Relaxed structures from a DFT study of these cases:
- Ni (Fm-3m)
- pseudomorphic Ni on W(100)

They can include metastable forms and reference structures, such as a clean host or a free molecule. Learned potentials proposed many of the starting structures, and made any amorphous part.

Whole layers (NiW10, net moment 0.9 μB), relaxed in r2SCAN+rVV10 with the first 2 atoms held:
11
Lattice="3.1616 0 0 0 3.1616 0 0 0 36.2" pbc="T T F"
W 0 0 2
W 1.581 1.581 3.581
W 0 0 5.149
W 1.581 1.581 6.738
W 0 0 8.303
W 1.581 1.581 9.901
W 0 0 11.465
W 1.581 1.581 13.059
W 0 0 14.639
W 1.581 1.581 16.194
Ni 0 0 17.356

Whole layers (NiW10), relaxed in PBEsol with the first 2 atoms held:
11
Lattice="3.1545 0 0 0 3.1545 0 0 0 36.1185" pbc="T T F"
W 0 0 1.996
W 1.577 1.577 3.573
W 0 0 5.134
W 1.577 1.577 6.721
W 0 0 8.283
W 1.577 1.577 9.876
W 0 0 11.437
W 1.577 1.577 13.03
W 0 0 14.603
W 1.577 1.577 16.151
Ni 0 0 17.312

Whole layers (NiW10), relaxed in rev-vdW-DF2 with the first 2 atoms held:
11
Lattice="3.172 0 0 0 3.172 0 0 0 36.3191" pbc="T T F"
W 0 0 2.007
W 1.586 1.586 3.593
W 0 0 5.164
W 1.586 1.586 6.76
W 0 0 8.331
W 1.586 1.586 9.932
W 0 0 11.502
W 1.586 1.586 13.103
W 0 0 14.687
W 1.586 1.586 16.24
Ni 0 0 17.428

Whole layers (NiW10), relaxed in RPBE with the first 2 atoms held:
11
Lattice="3.1975 0 0 0 3.1975 0 0 0 36.6112" pbc="T T F"
W 0 0 2.023
W 1.599 1.599 3.621
W 0 0 5.208
W 1.599 1.599 6.815
W 0 0 8.397
W 1.599 1.599 10.012
W 0 0 11.595
W 1.599 1.599 13.206
W 0 0 14.805
W 1.599 1.599 16.369
Ni 0 0 17.586

Whole layers (Ni2W10, net moment 0.8 μB), relaxed in r2SCAN+rVV10 with the first 2 atoms held:
12
Lattice="3.1616 0 0 0 3.1616 0 0 0 36.2" pbc="T T F"
W 0 0 2
W 1.581 1.581 3.581
W 0 0 5.148
W 1.581 1.581 6.737
W 0 0 8.303
W 1.581 1.581 9.901
W 0 0 11.461
W 1.581 1.581 13.057
W 0 0 14.63
W 1.581 1.581 16.234
Ni 0 0 17.425
Ni 1.581 1.581 18.567

Whole layers (Ni2W10), relaxed in PBEsol with the first 2 atoms held:
12
Lattice="3.1545 0 0 0 3.1545 0 0 0 36.1185" pbc="T T F"
W 0 0 1.996
W 1.577 1.577 3.573
W 0 0 5.133
W 1.577 1.577 6.72
W 0 0 8.282
W 1.577 1.577 9.875
W 0 0 11.431
W 1.577 1.577 13.026
W 0 0 14.594
W 1.577 1.577 16.193
Ni 0 0 17.384
Ni 1.577 1.577 18.53

Whole layers (Ni2W10), relaxed in rev-vdW-DF2 with the first 2 atoms held:
12
Lattice="3.172 0 0 0 3.172 0 0 0 36.3191" pbc="T T F"
W 0 0 2.007
W 1.586 1.586 3.593
W 0 0 5.163
W 1.586 1.586 6.758
W 0 0 8.328
W 1.586 1.586 9.93
W 0 0 11.495
W 1.586 1.586 13.099
W 0 0 14.676
W 1.586 1.586 16.282
Ni 0 0 17.484
Ni 1.586 1.586 18.647

Whole layers (Ni2W10), relaxed in RPBE with the first 2 atoms held:
12
Lattice="3.1975 0 0 0 3.1975 0 0 0 36.6112" pbc="T T F"
W 0 0 2.023
W 1.599 1.599 3.621
W 0 0 5.207
W 1.599 1.599 6.813
W 0 0 8.395
W 1.599 1.599 10.01
W 0 0 11.588
W 1.599 1.599 13.202
W 0 0 14.793
W 1.599 1.599 16.412
Ni 0.001 0.001 17.628
Ni 1.599 1.599 18.813

Whole layers (Ni3W10, net moment 1 μB), relaxed in r2SCAN+rVV10 with the first 2 atoms held:
13
Lattice="3.1616 0 0 0 3.1616 0 0 0 36.2" pbc="T T F"
W 0 0 2
W 1.581 1.581 3.581
W 0 0 5.149
W 1.581 1.581 6.739
W 0 0 8.306
W 1.581 1.581 9.902
W 0 0 11.468
W 1.581 1.581 13.061
W 0 0 14.64
W 1.581 1.581 16.211
Ni 0 0 17.433
Ni 1.581 1.581 18.71
Ni 0 0 19.752

Whole layers (Ni3W10, net moment 1.1 μB), relaxed in PBEsol with the first 2 atoms held:
13
Lattice="3.1545 0 0 0 3.1545 0 0 0 36.1185" pbc="T T F"
W 0 0 1.996
W 1.577 1.577 3.573
W 0 0 5.133
W 1.577 1.577 6.72
W 0.001 0.001 8.283
W 1.578 1.578 9.874
W 0.001 0.001 11.434
W 1.578 1.578 13.028
W 0.001 0.001 14.6
W 1.578 1.578 16.168
Ni 0.001 0.001 17.368
Ni 1.578 1.578 18.661
Ni 0.001 0.001 19.672

Whole layers (Ni3W10, net moment 1.1 μB), relaxed in rev-vdW-DF2 with the first 2 atoms held:
13
Lattice="3.172 0 0 0 3.172 0 0 0 36.3191" pbc="T T F"
W 0 0 2.007
W 1.586 1.586 3.593
W 0 0 5.163
W 1.586 1.586 6.759
W 0 0 8.33
W 1.586 1.586 9.93
W 0 0 11.498
W 1.586 1.586 13.101
W 0 0 14.682
W 1.586 1.586 16.257
Ni 0 0 17.469
Ni 1.586 1.586 18.775
Ni 0 0 19.805

Whole layers (Ni3W10, net moment 1.2 μB), relaxed in RPBE with the first 2 atoms held:
13
Lattice="3.1975 0 0 0 3.1975 0 0 0 36.6112" pbc="T T F"
W 0 0 2.023
W 1.599 1.599 3.621
W 0 0 5.208
W 1.599 1.599 6.814
W 0 0 8.398
W 1.599 1.599 10.011
W 0 0 11.593
W 1.599 1.599 13.206
W 0 0 14.803
W 1.599 1.599 16.384
Ni 0 0 17.628
Ni 1.599 1.599 18.948
Ni 0 0 20.011

Whole layers (NiW10, net moment 0.9 μB), relaxed in r2SCAN+rVV10 with the first 2 atoms held:
11
Lattice="3.1616 0 0 0 3.1616 0 0 0 36.2" pbc="T T F"
W 0 0 2
W 1.581 1.581 3.581
W 0 0 5.153
W 1.581 1.581 6.737
W 0 0 8.312
W 1.581 1.581 9.894
W 0 0 11.463
W 1.581 1.581 13.06
W 0 0 14.625
Ni 1.581 1.581 16.006
W 0 0 17.091

Whole layers (NiW10), relaxed in PBEsol with the first 2 atoms held:
11
Lattice="3.1545 0 0 0 3.1545 0 0 0 36.1185" pbc="T T F"
W 0 0 1.996
W 1.577 1.577 3.573
W 0 0 5.138
W 1.577 1.577 6.721
W 0 0 8.292
W 1.578 1.578 9.871
W 0 0 11.438
W 1.578 1.578 13.027
W 0.001 0.001 14.595
Ni 1.578 1.578 15.975
W 0 0 17.068

Whole layers (NiW10), relaxed in rev-vdW-DF2 with the first 2 atoms held:
11
Lattice="3.172 0 0 0 3.172 0 0 0 36.3191" pbc="T T F"
W 0 0 2.007
W 1.586 1.586 3.593
W 0 0 5.168
W 1.586 1.586 6.76
W 0 0 8.339
W 1.586 1.586 9.927
W 0 0 11.502
W 1.586 1.586 13.101
W 0 0 14.675
Ni 1.586 1.586 16.067
W 0 0 17.167

Whole layers (NiW10), relaxed in RPBE with the first 2 atoms held:
11
Lattice="3.1975 0 0 0 3.1975 0 0 0 36.6112" pbc="T T F"
W 0 0 2.023
W 1.599 1.599 3.621
W 0 0 5.212
W 1.599 1.599 6.814
W 0 0 8.406
W 1.599 1.599 10.006
W 0 0 11.593
W 1.599 1.599 13.207
W 0 0 14.795
Ni 1.599 1.599 16.206
W 0 0 17.303
